Relaxed structures from a DFT study of the reaction SiH2Cl2(g) → SiHCl2* + H* (dissociative adsorption) at two bonded surface atoms (bare Ge and bare Ge) on otherwise H-covered Si(110)

They can include metastable forms and reference structures, such as a clean host or a free molecule. Learned potentials proposed many of the starting structures, and made any amorphous part.

A slab (Cl2Ge2H24Si59), relaxed in r2SCAN+rVV10 with the first 24 atoms held:
87
Lattice="11.5311 0 0 0 10.8716 0 0 0 27.5" pbc="T T F"
H 0 0.499 6
H 3.844 0.499 6
H 7.687 0.499 6
H 1.922 3.578 6
H 5.766 3.578 6
H 9.609 3.578 6
H 0 5.934 6
H 3.844 5.934 6
H 7.687 5.934 6
H 1.922 9.014 6
H 5.766 9.014 6
H 9.609 9.014 6
Si 0 1.359 7.217
Si 3.844 1.359 7.217
Si 7.687 1.359 7.217
Si 1.922 2.718 7.217
Si 5.766 2.718 7.217
Si 9.609 2.718 7.217
Si 0 6.795 7.217
Si 3.844 6.795 7.217
Si 7.687 6.795 7.217
Si 1.922 8.154 7.217
Si 5.766 8.154 7.217
Si 9.609 8.154 7.217
Si 3.842 0.003 9.14
Si 1.925 4.072 9.131
Si 5.766 4.085 9.119
Si 9.613 4.08 9.129
Si 0.008 5.437 9.133
Si 3.84 5.437 9.129
Si 7.689 5.436 9.129
Si 1.921 9.516 9.13
Si 5.761 9.513 9.132
Si 9.608 9.511 9.13
Si 7.685 10.868 9.127
Si 11.53 10.87 9.129
Si 0.004 1.355 11.048
Si 7.687 1.356 11.044
Si 1.926 2.714 11.05
Si 5.757 2.708 11.023
Si 9.611 2.711 11.04
Si 3.833 6.804 11.044
Si 7.678 6.794 11.049
Si 9.611 8.14 11.041
Si 3.843 1.347 11.078
Si 0.009 6.796 11.055
Si 1.925 8.178 11.063
Si 5.757 8.156 11.054
Si 5.735 4.106 12.93
Si 7.702 10.835 12.941
Si 0.006 0.006 12.975
Si 1.91 4.047 12.982
Si 9.604 4.07 12.955
Si 0.001 5.425 12.969
Si 3.806 5.441 12.957
Si 7.687 5.424 12.965
Si 5.758 9.511 12.979
Si 9.634 9.496 12.954
Si 1.954 9.55 12.99
Si 3.886 0.067 13.063
Ge 5.558 2.374 14.563
Si 7.683 1.335 14.854
Si 11.507 1.385 14.876
Si 1.931 2.676 14.885
Si 9.579 2.713 14.866
Si 0.006 6.797 14.875
Si 3.834 6.805 14.871
Si 7.696 6.797 14.868
Si 5.769 8.133 14.89
Si 9.618 8.14 14.87
Si 1.919 8.157 14.884
Ge 3.698 1.059 15.362
H 7.63 0.463 16.064
H 11.491 0.5 16.083
H 1.824 3.601 16.058
H 9.563 3.59 16.074
H 5.769 3.99 16.144
H 0.011 5.935 16.096
H 3.812 5.914 16.076
H 7.729 5.916 16.081
H 1.91 9 16.118
H 5.777 8.992 16.113
H 9.603 9.015 16.082
Si 5.764 4.251 17.617
H 5.821 5.689 17.922
Cl 7.394 3.312 18.393
Cl 4.057 3.456 18.378

A slab (Cl2Ge2H24Si59), relaxed in r2SCAN+rVV10 with the first 24 atoms held:
87
Lattice="11.5311 0 0 0 10.8716 0 0 0 27.5" pbc="T T F"
H 0 0.499 6
H 3.844 0.499 6
H 7.687 0.499 6
H 1.922 3.578 6
H 5.766 3.578 6
H 9.609 3.578 6
H 0 5.934 6
H 3.844 5.934 6
H 7.687 5.934 6
H 1.922 9.014 6
H 5.766 9.014 6
H 9.609 9.014 6
Si 0 1.359 7.217
Si 3.844 1.359 7.217
Si 7.687 1.359 7.217
Si 1.922 2.718 7.217
Si 5.766 2.718 7.217
Si 9.609 2.718 7.217
Si 0 6.795 7.217
Si 3.844 6.795 7.217
Si 7.687 6.795 7.217
Si 1.922 8.154 7.217
Si 5.766 8.154 7.217
Si 9.609 8.154 7.217
Si 3.841 0.003 9.139
Si 1.924 4.072 9.132
Si 5.766 4.085 9.12
Si 9.613 4.079 9.129
Si 0.008 5.436 9.133
Si 3.84 5.437 9.128
Si 7.69 5.435 9.129
Si 1.921 9.516 9.13
Si 5.761 9.513 9.132
Si 9.608 9.511 9.13
Si 7.684 10.868 9.127
Si 11.529 10.87 9.129
Si 0.004 1.355 11.049
Si 7.686 1.356 11.045
Si 5.757 2.709 11.027
Si 9.611 2.711 11.04
Si 3.833 6.804 11.041
Si 7.678 6.793 11.049
Si 9.612 8.139 11.042
Si 3.843 1.348 11.075
Si 1.925 2.715 11.052
Si 0.009 6.795 11.056
Si 1.925 8.177 11.062
Si 5.758 8.155 11.053
Si 5.732 4.107 12.936
Si 7.701 10.831 12.94
Si 0.008 0.005 12.976
Si 1.912 4.047 12.986
Si 9.603 4.073 12.954
Si 0.002 5.425 12.97
Si 3.805 5.445 12.956
Si 7.686 5.426 12.968
Si 1.954 9.548 12.989
Si 5.757 9.507 12.979
Si 9.635 9.495 12.956
Si 3.888 0.065 13.054
Ge 5.552 2.375 14.57
Si 7.682 1.334 14.85
Si 11.511 1.384 14.877
Si 1.939 2.67 14.888
Si 9.582 2.71 14.86
Si 0.006 6.799 14.875
Si 3.833 6.8 14.874
Si 7.691 6.801 14.87
Si 5.764 8.134 14.893
Si 9.616 8.139 14.873
Si 1.921 8.155 14.884
Ge 3.698 1.041 15.352
H 7.632 0.47 16.068
H 11.487 0.5 16.085
H 1.851 3.584 16.072
H 9.568 3.585 16.071
H 0.011 5.934 16.095
H 3.815 5.901 16.068
H 7.72 5.918 16.081
H 1.911 8.999 16.117
H 5.774 8.996 16.113
H 9.603 9.016 16.083
H 5.799 3.929 16.261
H 7.749 3.831 17.741
Si 6.284 3.931 17.678
Cl 5.455 2.318 18.596
Cl 5.664 5.656 18.558

A slab (Cl2Ge2H24Si59), relaxed in r2SCAN+rVV10 with the first 24 atoms held:
87
Lattice="11.5311 0 0 0 10.8716 0 0 0 27.5" pbc="T T F"
H 0 0.499 6
H 3.844 0.499 6
H 7.687 0.499 6
H 1.922 3.578 6
H 5.766 3.578 6
H 9.609 3.578 6
H 0 5.934 6
H 3.844 5.934 6
H 7.687 5.934 6
H 1.922 9.014 6
H 5.766 9.014 6
H 9.609 9.014 6
Si 0 1.359 7.217
Si 3.844 1.359 7.217
Si 7.687 1.359 7.217
Si 1.922 2.718 7.217
Si 5.766 2.718 7.217
Si 9.609 2.718 7.217
Si 0 6.795 7.217
Si 3.844 6.795 7.217
Si 7.687 6.795 7.217
Si 1.922 8.154 7.217
Si 5.766 8.154 7.217
Si 9.609 8.154 7.217
Si 3.842 0.004 9.139
Si 11.53 0 9.13
Si 1.925 4.072 9.13
Si 5.766 4.084 9.125
Si 9.613 4.079 9.13
Si 0.008 5.434 9.13
Si 3.84 5.437 9.13
Si 7.69 5.435 9.13
Si 1.921 9.516 9.13
Si 5.761 9.513 9.131
Si 9.608 9.512 9.129
Si 7.684 10.869 9.125
Si 0.004 1.359 11.048
Si 7.688 1.358 11.042
Si 5.758 2.712 11.04
Si 9.611 2.715 11.044
Si 3.832 6.801 11.044
Si 7.68 6.792 11.049
Si 9.614 8.137 11.036
Si 5.758 8.151 11.048
Si 3.842 1.351 11.073
Si 1.925 2.719 11.052
Si 0.008 6.79 11.052
Si 1.922 8.172 11.059
Si 9.641 9.495 12.947
Si 7.706 10.822 12.924
Si 0.008 0.01 12.974
Si 3.88 0.051 13.038
Si 1.912 4.054 12.986
Si 5.737 4.118 12.954
Si 9.602 4.073 12.963
Si 0 5.428 12.971
Si 7.69 5.435 12.975
Si 3.806 5.45 12.967
Si 1.948 9.543 12.983
Si 5.759 9.507 12.967
Ge 5.571 2.362 14.564
Si 7.69 1.314 14.832
Si 11.507 1.387 14.879
Si 1.937 2.671 14.881
Si 9.572 2.707 14.87
Si 0.006 6.804 14.875
Si 3.838 6.813 14.882
Si 7.696 6.815 14.875
Si 5.768 8.146 14.883
Si 9.62 8.15 14.868
Si 1.92 8.16 14.884
Ge 3.692 1.039 15.307
H 7.635 0.448 16.049
H 11.494 0.501 16.085
H 1.866 3.578 16.073
H 9.529 3.567 16.091
H 0.006 5.938 16.094
H 3.833 5.924 16.084
H 7.723 5.945 16.089
H 1.902 9.012 16.112
H 5.777 9.017 16.098
H 9.615 9.034 16.074
Cl 6.058 3.844 17.202
H 5.754 1.101 18.036
H 3.698 2.482 18.152
Si 5.149 2.397 18.373
Cl 5.55 2.838 20.323
